Relaxed structures from a DFT study of Cu on Ti's site in TiO2 (I41/amd)

They can include metastable forms and reference structures, such as a clean host or a free molecule. Learned potentials proposed many of the starting structures, and made any amorphous part.

A periodic cell (CuO108Ti53, charge -2, net moment 1 μB), relaxed in r2SCAN:
162
Lattice="-3.7774 7.5549 9.5809 -7.5549 3.7774 -9.5809 -13.221 -1.8887 4.7904" pbc="T T T"
Ti -9.453 3.756 -7.184
O -11.339 3.815 -6.774
O -7.552 3.765 -6.774
O -13.227 3.773 -5.201
O -9.444 3.775 -5.194
Ti -15.114 3.782 -4.789
Ti -11.336 3.806 -4.777
Ti -7.558 3.782 -4.795
O -18.85 1.895 -4.361
O -15.103 1.895 -4.377
O -11.334 1.891 -4.384
O -7.549 1.888 -4.382
O -3.78 1.89 -4.38
O -11.335 5.653 -4.385
O -7.549 5.664 -4.381
O -11.333 7.554 -2.853
O -18.9 3.783 -2.798
O -15.105 3.781 -2.803
O -11.338 3.779 -2.801
O -7.557 3.777 -2.804
Ti -18.878 1.874 -2.391
Ti -15.101 1.889 -2.393
Ti -11.334 1.915 -2.405
Ti -7.555 1.886 -2.4
Ti -3.771 1.881 -2.395
Ti -15.103 5.67 -2.39
Ti -11.334 5.737 -2.417
Ti -7.557 5.669 -2.395
O -16.993 1.92 -1.974
O -13.222 1.879 -1.989
O -9.443 1.894 -1.989
O -5.667 1.886 -1.99
O -16.998 5.666 -1.981
O -13.223 5.673 -1.98
O -9.443 5.67 -1.983
O -18.884 1.891 -0.399
O -15.107 1.893 -0.404
O -11.329 1.897 -0.411
O -7.557 1.888 -0.414
O -3.78 1.891 -0.409
O -18.889 5.663 -0.407
O -15.112 5.659 -0.405
O -11.332 5.697 -0.405
O -7.554 5.66 -0.408
O -11.332 9.442 -0.103
Ti -16.997 1.89 0.005
Ti -13.218 1.868 0.016
Ti -9.449 1.888 -0.001
Ti -5.669 1.886 -0.004
Ti -1.881 1.879 0.003
Ti -20.782 5.677 -0.001
Ti -16.999 5.671 0.004
Ti -13.215 5.666 0.014
Ti -9.453 5.674 0.003
Ti -5.671 5.669 0.005
Ti -13.162 9.438 0.001
Ti -9.508 9.443 -0.003
O -13.213 0.016 0.4
O -9.438 0.001 0.407
O -5.673 -0.003 0.407
O -1.929 0.001 0.423
O -16.998 3.778 0.416
O -13.214 3.783 0.413
O -9.442 3.779 0.408
O -5.67 3.774 0.4
O -13.256 7.547 0.429
O -9.404 7.549 0.427
O -17.01 7.55 0.413
O -16.996 1.889 1.992
O -13.225 1.889 1.987
O -9.444 1.888 1.982
O -5.697 1.884 1.975
O -1.854 1.887 1.982
O -20.777 5.664 1.984
O -17.003 5.664 1.991
O -13.21 5.661 1.996
O -9.466 5.66 1.99
O -5.653 5.663 1.985
O -16.988 9.444 1.993
O -13.268 9.444 2.033
O -9.394 9.444 2.035
Ti -13.22 -0.071 2.368
Ti -9.448 -0.008 2.391
Ti -5.666 -0.009 2.395
Ti -16.996 3.777 2.4
Ti -13.22 3.754 2.391
Ti -9.439 3.78 2.394
Ti -5.655 3.768 2.391
Ti -20.847 7.556 2.422
Ti -17.025 7.556 2.408
Ti -13.237 7.553 2.402
Ti -9.432 7.564 2.401
O -15.11 -0.005 2.803
O -11.331 0 2.806
O -7.558 -0.004 2.805
O -3.778 3.727 2.758
O -18.887 3.779 2.806
O -15.11 3.782 2.806
O -11.332 3.767 2.81
O -7.561 3.79 2.799
O -15.114 7.536 2.811
O -7.554 7.519 2.809
O -18.885 7.559 2.805
O -11.331 7.569 2.808
O -22.656 7.555 2.857
O -13.219 -0.038 4.38
O -9.444 0.003 4.38
O -5.673 3.74 4.362
O -16.998 3.771 4.384
O -13.221 3.773 4.388
O -9.441 3.779 4.383
O -9.439 7.545 4.392
O -20.758 7.558 4.391
O -16.997 7.557 4.387
O -13.22 7.552 4.39
Ti -11.339 -0.005 4.793
Ti -15.109 3.781 4.8
Ti -11.335 3.779 4.792
Ti -7.552 3.786 4.79
Ti -3.778 3.833 4.784
Ti -7.549 7.545 4.789
Ti -18.917 7.559 4.779
Ti -15.121 7.565 4.791
Ti -11.337 7.554 4.782
O -3.776 5.665 4.901
O -15.1 1.883 5.19
O -11.334 1.885 5.198
O -7.559 1.889 5.202
O -18.883 5.666 5.195
O -15.105 5.665 5.192
O -11.329 5.665 5.194
O -7.517 5.664 5.2
O -15.126 3.776 6.774
O -11.322 3.777 6.772
O -7.558 3.775 6.776
O -18.923 7.562 6.778
O -15.093 7.56 6.772
O -11.338 7.555 6.776
O -7.554 7.555 6.778
Cu -3.779 5.667 7.133
Ti -15.116 1.875 7.179
Ti -11.334 1.883 7.187
Ti -18.87 5.676 7.184
Ti -15.104 5.681 7.18
Ti -11.309 5.665 7.191
Ti -7.485 5.665 7.217
O -13.215 1.911 7.591
O -16.999 5.712 7.55
O -13.217 5.654 7.586
O -9.448 5.67 7.597
O -5.677 5.665 7.649
O -15.104 1.848 9.154
O -18.889 5.705 9.158
O -15.103 5.701 9.153
O -11.341 5.659 9.17
O -7.576 5.657 9.186
Ti -16.994 5.616 9.571
Ti -13.218 5.658 9.57
Ti -9.421 5.663 9.567
O -13.253 3.776 9.987
O -16.997 5.668 11.517
O -13.225 5.668 11.562
